Relaxed structures: I4/mmm TiAl3(101) on P4/mmm NbIr(101)

3 cells of TiAl3(101) on 4 of NbIr(101), with [13-1] along [1-2-1]; the film is strained by +2.5% and −0.3% in the plane and −0.1% along its normal. The learned potential PET-MAD placed the film on the substrate, for up to three pairs of terminations. DFT then relaxed up to 6 Å on each side of the interface, with the rest of the substrate held and the rest of the film rigid, and the same atoms of each slab alone.

The interface (36 Al, 24 Ir, 24 Nb and 12 Ti atoms), relaxed in r2SCAN+rVV10:
96
Lattice="5.7058 4.7974 0 -5.7058 4.7974 0 0 0 40.32" pbc="T T F"
Nb 0.001 0.374 7.101
Nb -2.852 5.171 7.101
Nb 0.001 5.171 7.101
Nb 2.853 5.171 7.101
Ir -1.422 2.772 7.293
Ir 1.431 2.772 7.293
Ir -1.422 7.569 7.293
Ir 1.431 7.569 7.293
Ir -4.279 5.251 9.322
Ir -1.426 5.251 9.322
Ir 1.426 5.251 9.322
Ir 4.279 5.251 9.322
Nb -2.854 2.817 9.545
Nb -0.001 2.817 9.545
Nb 2.852 2.817 9.545
Nb -0.001 7.615 9.545
Ir -1.426 2.106 11.766
Ir 1.426 2.107 11.766
Nb -2.853 4.505 11.766
Nb 0 4.505 11.766
Nb 2.853 4.505 11.766
Ir -1.426 6.904 11.766
Ir 1.426 6.904 11.766
Nb 0 9.303 11.766
Nb 0 1.404 14.06
Ir -4.279 3.803 14.06
Ir -1.426 3.803 14.06
Ir 1.426 3.803 14.06
Ir 4.279 3.803 14.06
Nb -2.853 6.202 14.06
Nb 0 6.202 14.06
Nb 2.853 6.202 14.06
Nb 2.874 3.064 16.316
Ir 4.279 5.576 16.266
Nb -0.02 7.862 16.316
Nb -2.859 3.142 16.428
Nb 0.003 3.143 16.43
Ir -4.271 5.506 16.365
Ir 1.417 5.504 16.367
Ir -1.426 5.432 16.564
Nb 2.907 4.837 18.473
Nb 5.655 4.836 18.473
Ir 1.431 2.524 18.597
Ir 1.421 7.321 18.597
Ir -1.427 7.323 18.684
Ir -1.428 2.379 18.902
Nb -2.949 4.926 18.906
Nb 0.098 4.927 18.915
Al 0.432 1.492 20.594
Al 2.413 6.285 20.595
Al -1.433 6.151 20.811
Ti 2.412 3.348 21.067
Ti 0.432 8.142 21.066
Ti -1.433 3.412 21.247
Al -3.401 5.299 22.165
Al 0.537 5.298 22.164
Al 4.275 5.337 22.17
Al 0.496 2.592 23.028
Al 2.346 7.389 23.028
Al -1.432 7.458 23.067
Al -5.245 4.556 23.915
Al -1.432 4.584 23.864
Al 2.382 4.557 23.914
Ti -1.432 1.754 24.77
Ti -3.339 6.549 24.78
Ti 0.475 6.549 24.78
Al -3.329 3.747 25.65
Al 0.465 3.748 25.65
Al 4.274 3.743 25.663
Al 0.47 0.943 26.52
Al -1.432 5.741 26.52
Al 2.372 5.741 26.52
Al -1.432 2.946 27.386
Al 2.372 2.946 27.386
Al 0.47 7.743 27.386
Ti -3.334 4.943 28.26
Ti 0.47 4.943 28.26
Ti 4.274 4.943 28.26
Al 0.467 2.15 29.121
Al -1.435 6.947 29.121
Al 2.369 6.947 29.121
Al -1.433 4.13 29.978
Al 2.37 4.13 29.978
Al 0.468 8.927 29.978
Al -1.435 1.336 30.812
Al -3.337 6.134 30.812
Al 0.467 6.134 30.812
Ti -3.336 3.349 31.75
Ti 0.468 3.349 31.75
Ti -1.434 8.147 31.75
Al 0.467 0.453 32.576
Al -1.435 5.25 32.576
Al 2.369 5.25 32.576
Al -1.436 2.155 33.314
Al 2.368 2.155 33.314
Al 0.466 6.953 33.314

The strained slab of I4/mmm TiAl3(101) alone (36 Al and 12 Ti atoms), relaxed in r2SCAN+rVV10:
48
Lattice="5.7058 4.7974 0 -5.7058 4.7974 0 0 0 25.92" pbc="T T F"
Al 0.469 1.482 6.518
Al -1.433 6.278 6.518
Al 2.371 6.279 6.518
Ti -1.433 3.346 7.299
Ti 2.371 3.347 7.299
Ti 0.469 8.144 7.299
Al -3.335 5.355 8.115
Al 0.469 5.355 8.115
Al 4.273 5.355 8.114
Al 0.469 2.58 9.055
Al -1.433 7.377 9.055
Al 2.371 7.377 9.055
Al -5.237 4.564 9.904
Al -1.433 4.564 9.904
Al 2.371 4.564 9.904
Ti -1.433 1.771 10.799
Ti -3.335 6.569 10.799
Ti 0.469 6.569 10.799
Al -3.335 3.769 11.671
Al 0.469 3.769 11.671
Al 4.273 3.769 11.671
Al 0.469 0.964 12.541
Al -1.433 5.761 12.541
Al 2.371 5.761 12.541
Al -1.433 2.967 13.407
Al 2.371 2.967 13.407
Al 0.469 7.764 13.407
Ti -3.335 4.964 14.281
Ti 0.469 4.964 14.281
Ti 4.273 4.964 14.281
Al 0.466 2.171 15.142
Al -1.435 6.968 15.142
Al 2.368 6.968 15.142
Al -1.434 4.151 15.999
Al 2.37 4.151 15.999
Al 0.468 8.948 15.999
Al -1.436 1.357 16.833
Al -3.338 6.155 16.833
Al 0.466 6.155 16.833
Ti -3.337 3.37 17.771
Ti 0.467 3.37 17.771
Ti -1.435 8.167 17.771
Al 0.466 0.473 18.597
Al -1.435 5.271 18.597
Al 2.368 5.271 18.597
Al -1.437 2.176 19.335
Al 2.367 2.176 19.335
Al 0.465 6.974 19.335

The interface (36 Al, 24 Ir, 24 Nb and 12 Ti atoms), relaxed in r2SCAN+rVV10:
96
Lattice="5.7058 4.7974 0 -5.7058 4.7974 0 0 0 40.32" pbc="T T F"
Nb 0.001 0.374 7.085
Nb -2.852 5.171 7.085
Nb 0.001 5.171 7.085
Nb 2.853 5.171 7.085
Ir -1.422 2.772 7.277
Ir 1.431 2.772 7.277
Ir -1.422 7.569 7.277
Ir 1.431 7.569 7.277
Ir -4.279 5.251 9.306
Ir -1.426 5.251 9.306
Ir 1.426 5.251 9.306
Ir 4.279 5.251 9.306
Nb -2.854 2.817 9.529
Nb -0.001 2.817 9.529
Nb 2.852 2.817 9.529
Nb -0.001 7.615 9.529
Ir -1.426 2.106 11.75
Ir 1.426 2.107 11.75
Nb -2.853 4.505 11.75
Nb 0 4.505 11.75
Nb 2.853 4.505 11.75
Ir -1.426 6.904 11.75
Ir 1.426 6.904 11.75
Nb 0 9.303 11.75
Nb 0 1.404 14.044
Ir -4.279 3.803 14.044
Ir -1.426 3.803 14.044
Ir 1.426 3.803 14.044
Ir 4.279 3.803 14.044
Nb -2.853 6.202 14.044
Nb 0 6.202 14.044
Nb 2.853 6.202 14.044
Nb -0.003 3.184 16.133
Nb -3.038 3.088 16.302
Nb 3.035 3.091 16.299
Ir -4.291 5.527 16.325
Ir 4.289 5.527 16.328
Nb -0.001 7.873 16.459
Ir -1.433 5.429 16.58
Ir 1.43 5.428 16.584
Ir -1.374 2.766 18.312
Ir 1.371 2.767 18.307
Nb -0.002 0.262 18.665
Nb -3.106 5.114 18.692
Nb 3.101 5.112 18.7
Ir -1.557 7.329 18.796
Ir 1.551 7.331 18.801
Nb -0.005 4.904 19.173
Al -2.071 3.273 20.532
Al 2.044 3.271 20.534
Al -0.009 7.77 20.593
Al -0.016 1.64 21.105
Al -1.917 6.055 21.151
Al 1.897 6.052 21.153
Ti -3.938 4.355 22.01
Ti 3.914 4.351 22.011
Ti -0.013 4.307 22.131
Al -1.946 2.315 22.977
Al 1.92 2.315 22.977
Al -0.012 7.051 23.043
Al -0.013 0.363 23.827
Al -1.954 5.104 23.826
Al 1.929 5.103 23.826
Al -0.013 3.153 24.69
Al -1.906 7.953 24.698
Al 1.881 7.953 24.698
Ti -0.013 5.937 25.561
Ti -3.819 5.951 25.572
Ti 3.793 5.951 25.572
Al -1.915 3.96 26.453
Al 1.889 3.96 26.453
Al -0.013 8.757 26.453
Al -0.013 1.956 27.32
Al -1.915 6.754 27.32
Al 1.889 6.754 27.32
Al -3.817 4.751 28.187
Al -0.013 4.751 28.187
Al 3.791 4.751 28.187
Ti -1.915 2.75 29.049
Ti 1.889 2.75 29.049
Ti -0.013 7.548 29.049
Al -0.016 0.751 29.927
Al -1.918 5.549 29.927
Al 1.886 5.549 29.927
Al -3.816 3.55 30.758
Al -0.013 3.55 30.758
Al 3.791 3.55 30.758
Al -3.816 6.296 31.698
Al -0.012 6.296 31.698
Al 3.792 6.296 31.698
Ti -1.916 4.322 32.508
Ti 1.888 4.322 32.508
Ti -0.014 9.119 32.508
Al -0.014 2.432 33.288
Al -1.916 7.229 33.288
Al 1.888 7.229 33.288

The strained slab of I4/mmm TiAl3(101) alone (36 Al and 12 Ti atoms), relaxed in r2SCAN+rVV10:
48
Lattice="5.7058 4.7974 0 -5.7058 4.7974 0 0 0 25.92" pbc="T T F"
Al -1.922 3.082 6.529
Al 1.883 3.088 6.529
Al -0.019 7.876 6.529
Al -0.017 1.381 7.244
Al -1.924 6.177 7.244
Al 1.884 6.174 7.244
Ti -3.823 4.27 8.101
Ti -0.02 4.272 8.101
Ti 3.787 4.271 8.101
Al -1.921 2.263 9.055
Al 1.883 2.264 9.055
Al -0.019 7.06 9.055
Al -0.019 0.252 9.872
Al -1.921 5.049 9.872
Al 1.883 5.049 9.872
Al -0.019 3.089 10.749
Al -1.921 7.886 10.749
Al 1.883 7.886 10.749
Ti -3.823 5.884 11.626
Ti -0.019 5.884 11.625
Ti 3.785 5.884 11.626
Al -1.921 3.896 12.505
Al 1.883 3.896 12.505
Al -0.019 8.694 12.505
Al -0.019 1.893 13.372
Al -1.921 6.69 13.372
Al 1.883 6.69 13.372
Al -3.823 4.687 14.238
Al -0.019 4.687 14.238
Al 3.785 4.687 14.238
Ti -1.921 2.687 15.101
Ti 1.883 2.687 15.101
Ti -0.019 7.484 15.101
Al -0.022 0.688 15.979
Al -1.924 5.485 15.979
Al 1.88 5.485 15.979
Al -3.822 3.486 16.809
Al -0.018 3.486 16.809
Al 3.785 3.486 16.809
Al -3.822 6.233 17.75
Al -0.018 6.233 17.75
Al 3.786 6.233 17.75
Ti -1.922 4.258 18.56
Ti 1.882 4.258 18.56
Ti -0.02 9.056 18.56
Al -0.02 2.368 19.339
Al -1.922 7.165 19.339
Al 1.882 7.165 19.339
